Relaxed structures from a DFT study of interstitial H near the interface of SiO2 on Si0.75Ge0.25(001) strained to Si

They can include metastable forms and reference structures, such as a clean host or a free molecule. Learned potentials proposed many of the starting structures, and made any amorphous part.

A periodic cell (Ge40H13O138Si226, charge -1), relaxed in HSE06:
417
Lattice="10.8886 10.8886 0 -10.8886 10.8886 0 0.5327 0.1803 30.2467" pbc="T T T"
O -8.059 8.186 0.18
O 2.823 8.202 0.179
O -2.553 2.71 0.286
O -2.556 13.592 0.282
Si -3.452 7.317 0.494
Si 1.661 7.108 0.622
Si 3.938 9.328 0.648
Si -6.471 15.008 0.65
Si 4.427 15.003 0.646
Si 1.679 17.98 0.619
Si -6.905 9.281 0.659
Si -9.597 12.155 0.73
Si -1.775 9.053 0.758
Si 1.321 12.217 0.766
Si -3.621 12.432 0.787
Si 7.257 12.46 0.784
Si -3.426 18.264 0.799
Si -1.732 19.995 0.777
Si -1.464 3.809 0.884
Si -1.444 14.661 0.863
Si 2.83 5.423 1.862
Si -2.604 5.595 1.939
Si -5.208 8.143 1.888
Si 2.841 16.303 1.868
Si 0.09 8.209 1.979
Si 5.585 8.209 1.961
Si -8.046 10.904 1.977
Si 2.834 10.927 2.007
Si -2.564 16.405 1.998
Si 0.108 19.087 1.984
Si -2.574 10.827 2.106
Si 8.303 10.854 2.115
Si -5.203 13.64 2.058
Si 5.699 13.665 2.078
Si 0.061 2.616 2.183
Si 0.045 13.503 2.219
Si -6.641 6.796 3.24
Si 1.518 4.069 3.325
Si 4.208 6.783 3.272
Si -6.673 12.283 3.33
Si 4.227 12.299 3.339
Si 1.518 14.962 3.33
Si -3.858 4.177 3.389
Si -1.193 6.794 3.359
Si -9.401 9.547 3.353
Si -4.034 9.525 3.378
Si 1.475 9.541 3.353
Si 6.864 9.553 3.418
Si -3.893 15.025 3.407
Si -1.18 17.693 3.388
Si -1.287 12.164 3.533
Si 9.63 12.177 3.526
Si -7.993 8.165 4.65
Ge 0.152 5.422 4.75
Si -2.585 8.182 4.691
Si 2.877 8.175 4.671
Si -8.003 13.644 4.716
Si 2.884 13.648 4.726
Ge -5.349 16.338 4.746
Ge 5.546 16.339 4.736
Si -2.584 19.075 4.719
Si -2.568 2.767 4.777
Ge 0.128 10.82 4.84
Ge -5.356 10.902 4.771
Ge 5.522 10.918 4.798
Si -2.578 13.642 4.797
Ge 0.156 16.302 4.768
Ge 0.136 21.708 4.839
Ge -3.934 6.841 6.138
Ge 1.544 6.827 6.137
Si -6.718 9.507 6.128
Si 4.166 9.504 6.141
Ge -3.94 17.726 6.15
Ge 1.553 17.724 6.13
Si -1.207 4.065 6.169
Si -1.279 9.47 6.178
Ge -9.363 12.282 6.154
Ge -3.962 12.293 6.182
Ge 1.521 12.279 6.154
Ge 6.945 12.305 6.177
Si -6.691 14.968 6.155
Si -1.218 14.95 6.178
Si 4.206 14.975 6.151
Si -1.267 20.369 6.19
Si -2.573 5.427 7.512
Si 2.881 5.445 7.545
Si -5.339 8.197 7.52
Si 0.116 8.154 7.525
Si 5.549 8.199 7.53
Si -8.031 10.867 7.526
Si -2.589 10.88 7.541
Si 2.854 10.87 7.533
Si 8.303 10.886 7.546
Si 5.555 13.651 7.547
Si -2.574 16.316 7.522
Si 2.881 16.333 7.542
Si 0.124 19.043 7.528
Si 0.13 2.73 7.556
Si -5.337 13.65 7.55
Si 0.129 13.616 7.558
Si 1.522 4.067 8.889
Si -1.235 6.793 8.872
Si 4.209 6.834 8.907
Si -3.966 9.532 8.887
Si 1.483 9.508 8.877
Si 6.927 9.535 8.89
Si -6.702 12.272 8.863
Si -1.252 12.259 8.908
Si 4.19 12.274 8.863
Si 9.642 12.264 8.912
Si -3.931 14.97 8.893
Si 1.522 14.957 8.887
Si 6.962 14.972 8.889
Si -1.232 17.684 8.874
Si 4.209 17.726 8.902
Si 1.488 20.401 8.879
Si -2.591 8.159 10.215
Si -2.588 19.05 10.218
Ge 0.122 5.409 10.262
Si 2.849 8.198 10.273
Ge -5.357 10.914 10.26
Ge 0.112 10.86 10.28
Ge 5.532 10.915 10.262
Si -8.004 13.624 10.267
Si -2.589 13.632 10.29
Si 2.886 13.625 10.266
Si 8.3 13.634 10.291
Ge -5.306 16.331 10.281
Ge 0.122 16.297 10.263
Ge 5.582 16.331 10.276
Si 2.851 19.087 10.273
Ge 0.115 21.75 10.283
Si -1.287 9.475 11.63
Si 9.604 9.476 11.633
Si -1.23 4.067 11.69
Ge -3.912 6.83 11.691
Ge 1.514 6.792 11.677
Si -6.724 9.572 11.667
Si 4.164 9.572 11.667
Ge -9.354 12.256 11.672
Ge -3.998 12.305 11.704
Ge 1.534 12.255 11.668
Ge 6.893 12.305 11.706
Si -6.664 14.957 11.677
Si -1.232 14.955 11.688
Si 4.225 14.958 11.676
Ge -3.91 17.72 11.692
Ge 1.514 17.681 11.676
Si 0.147 2.718 13.033
Si 0.046 8.113 13.004
Si -5.341 8.238 12.983
Si 5.548 8.238 12.983
Si -2.658 10.818 12.977
Si 8.233 10.818 12.981
Si 0.147 13.605 13.029
Si 0.047 19.001 13.006
Si -2.553 5.427 13.085
Si 2.918 5.424 13.061
Si -8.029 10.901 13.126
Si 2.859 10.901 13.124
Si -2.552 16.315 13.085
Si 2.917 16.312 13.059
Si -5.36 13.675 13.158
Si 5.529 13.676 13.157
Si -1.276 12.177 14.235
Si 9.614 12.178 14.239
Si 1.423 9.438 14.311
Si 1.424 20.326 14.312
Si 1.554 4.048 14.391
Si 4.262 6.888 14.358
Si -4.014 9.527 14.408
Si 6.876 9.523 14.409
Si 1.553 14.935 14.387
Si 4.26 17.776 14.356
Si -1.25 6.804 14.481
Si 4.172 12.309 14.549
Si -3.914 15.022 14.488
Si 6.975 15.022 14.489
Si -1.251 17.692 14.482
Si -6.715 12.309 14.551
Si 0.007 10.759 15.58
Si 10.897 10.756 15.581
Si 2.806 8.159 15.694
Si -2.515 13.534 15.677
Si 8.373 13.535 15.681
Si 2.806 19.047 15.696
Ge 0.203 5.412 15.787
Ge -5.123 5.747 15.827
Ge 5.769 5.747 15.83
Si -2.635 8.215 15.789
Si 8.251 8.211 15.795
Ge 0.203 16.298 15.783
Si 3.011 2.97 15.937
Ge -5.312 10.915 15.888
Ge 5.577 10.913 15.884
Si 3.006 13.857 15.935
O 1.061 0.879 16.322
O 1.056 11.775 16.319
Si -0.816 3.623 16.951
Si -0.821 14.516 16.95
Si 4.2 4.605 17.064
Si 1.808 6.573 17.103
Si -6.927 9.612 17.087
Si 3.961 9.614 17.084
Si -1.487 9.755 17.068
Si 9.403 9.752 17.069
Si 7.293 12.049 17.126
Si -3.594 12.055 17.129
Si 4.197 15.491 17.061
Si 1.806 17.458 17.1
Si 0.8 2.019 17.442
O 2.308 2.631 17.438
Si 0.795 12.911 17.443
O 2.302 13.522 17.436
Ge -3.963 7.182 17.492
Ge 6.926 7.178 17.505
O 3.019 5.606 17.63
O -2.524 10.91 17.625
O 8.365 10.907 17.623
O 3.018 16.492 17.629
H -7.859 10.541 17.781
H 3.029 10.544 17.777
H -1.252 4.004 18.305
O -5.872 14.875 18.329
H -1.27 14.903 18.299
O 5.01 14.864 18.323
O 1.09 7.216 18.413
O -0.905 8.962 18.381
O -4.086 12.918 18.423
O 6.792 12.902 18.422
O 1.084 18.095 18.41
O -0.905 19.849 18.383
Si -5.555 8.573 18.617
Si 5.326 8.569 18.616
O 0.3 1.266 18.781
O 0.295 12.154 18.78
O -3.35 4.47 19.116
Si -0.267 7.68 19.144
Si -4.579 14.302 19.096
Si 6.308 14.295 19.083
Si -0.265 18.568 19.148
O -1.306 6.425 19.174
O -3.353 15.37 19.16
O -1.31 17.318 19.2
Si -2.883 6.019 19.355
Si -2.887 16.92 19.391
O -4.968 9.868 19.459
O 5.924 9.858 19.458
O -6.13 7.547 19.769
O 4.735 7.551 19.768
Si 0.021 1.273 20.366
Si 0.021 12.16 20.366
O 0.143 8.164 20.63
O -5.07 13.998 20.587
O 5.83 14.006 20.582
O 0.162 19.057 20.627
O -1.564 12.105 20.743
O 9.323 12.096 20.735
O 0.655 2.634 20.925
O -3.149 6.304 20.94
O 0.665 13.517 20.922
Si -5.259 10.425 20.956
Si 5.63 10.422 20.951
O -10.197 10.807 20.962
O 0.686 10.8 20.957
O -6.26 11.687 21.018
O 4.64 11.691 21.002
O -3.147 17.221 20.978
O 3.252 13.875 21.241
O -7.648 13.876 21.252
Si -6.311 7.682 21.377
Si 4.554 7.689 21.376
Si -6.191 13.243 21.46
Si 4.709 13.245 21.452
Si 0.029 9.459 21.589
O -3.859 10.922 21.562
O 7.032 10.904 21.563
Si 0.04 20.349 21.587
O 1.579 4.99 21.669
O 3.035 7.282 21.739
O 1.593 15.874 21.659
O 3.058 18.162 21.733
Si 1.772 3.371 21.818
O -5.952 9.213 21.784
O 4.92 9.219 21.78
O -1.552 9.73 21.831
O 9.346 9.723 21.826
Si 8.586 11.149 21.837
Si -2.305 11.16 21.844
Si 1.784 14.255 21.811
O -5.34 6.697 22.198
O 5.524 6.705 22.198
Si -3.854 6.101 22.387
Si -3.876 17.018 22.416
Si 2.318 6.103 22.58
Si 2.339 16.982 22.571
O -3.912 4.547 22.851
O -3.925 15.461 22.871
O 0.762 9.185 22.989
O -5.684 13.428 22.985
O 5.212 13.418 22.98
O 0.773 20.07 22.987
O 1.521 2.838 23.317
O -2.162 11.838 23.291
O 8.734 11.828 23.283
O 1.537 13.723 23.31
O 3.457 5.278 23.375
O 3.475 16.155 23.367
O -3.109 6.931 23.552
O -3.181 17.859 23.611
O 1.327 6.739 23.677
O 1.35 17.619 23.667
Si -4.699 14.398 23.829
Si 6.202 14.387 23.821
H 1.949 3.259 24.067
H 1.971 14.139 24.059
Si 0.657 8.115 24.191
Si 0.659 18.986 24.174
O -0.874 7.812 24.525
O -0.873 18.657 24.469
Si -2.809 12.108 24.739
Si 8.094 12.097 24.733
O 7.211 13.448 24.656
O -3.684 13.465 24.661
Si 3.907 5.126 24.907
Si -2.308 7.23 24.923
O -5.574 15.237 24.899
O 5.337 15.238 24.888
Si 3.928 16.014 24.901
Si -2.3 18.128 24.942
O -3.731 10.833 25.165
O 7.186 10.815 25.171
O 1.375 8.702 25.493
O 1.341 19.566 25.494
O 2.726 4.228 25.567
O 4.06 6.576 25.58
O 2.752 15.11 25.562
O 4.069 17.467 25.566
O 9.332 12.337 25.738
O -1.574 12.354 25.748
O -2.138 5.845 25.755
O -3.05 8.36 25.811
O -2.139 16.734 25.76
O 7.967 8.39 25.905
O 5.453 8.826 25.971
O -5.521 8.883 25.989
H -8.052 10.608 26.137
H 2.9 10.624 26.073
Si -4.056 9.578 26.15
Si 6.887 9.569 26.173
O 0.759 2.698 26.422
O 0.766 13.592 26.394
Si -6.371 7.673 26.675
Si 4.547 7.667 26.671
Si -8.766 9.448 26.681
Si 2.177 9.49 26.66
Si -0.74 2.242 26.879
Si 2.039 3.571 26.877
H -0.768 8.593 26.935
Si -0.729 13.142 26.872
Si 2.038 14.467 26.864
O -1.554 3.61 27.198
Si -1.912 5.197 27.226
O -1.522 14.522 27.208
Si -1.906 16.099 27.232
O -7.697 8.371 27.29
O 3.249 8.417 27.276
H -1.123 8.501 27.576
O -7.746 13.51 27.566
O 3.128 13.532 27.595
O -3.97 10.194 27.651
O 6.92 10.198 27.67
O -5.576 15.044 27.667
O 5.297 15.07 27.661
O 5.393 6.837 27.784
O -5.504 6.855 27.775
O 1.159 10.049 27.781
O 1.618 15.676 27.834
O 1.063 20.852 27.788
O 1.652 4.765 27.875
O -0.677 5.988 27.927
O -0.699 16.931 27.946
O -3.287 5.382 28.039
O -5.506 12.345 28.011
O 5.381 12.355 27.976
O -0.54 12.098 28.095
O 10.325 12.075 28.099
O -3.28 16.276 28.054
Si -6.308 13.719 28.268
Si 4.587 13.735 28.259
Si -4.859 16.342 28.346
Si 6.03 16.367 28.345
Si -4.726 11.119 28.747
Si 6.154 11.145 28.74
Si 0.589 5.524 28.827
Si 0.184 10.826 28.817
Si 11.006 10.779 28.815
Si 0.581 16.427 28.813
O 9.911 9.756 29.442
O 1.394 6.732 29.535
O -0.887 9.815 29.477
O 1.392 17.617 29.539
O -5.778 10.2 29.56
O 5.104 10.224 29.559
H -3.168 18.203 29.612
O -3.654 11.822 29.721
O 7.218 11.847 29.721
O -6.485 14.043 29.844
O 4.457 14.013 29.845
O 0.026 4.47 29.896
O 0.016 15.36 29.873
O -5.102 16.255 29.949
O 5.763 16.26 29.941
H 2.381 2.381 29.998
O -9.939 11.255 30.106
O 1.055 11.351 30.056
H 2.431 13.413 30.132
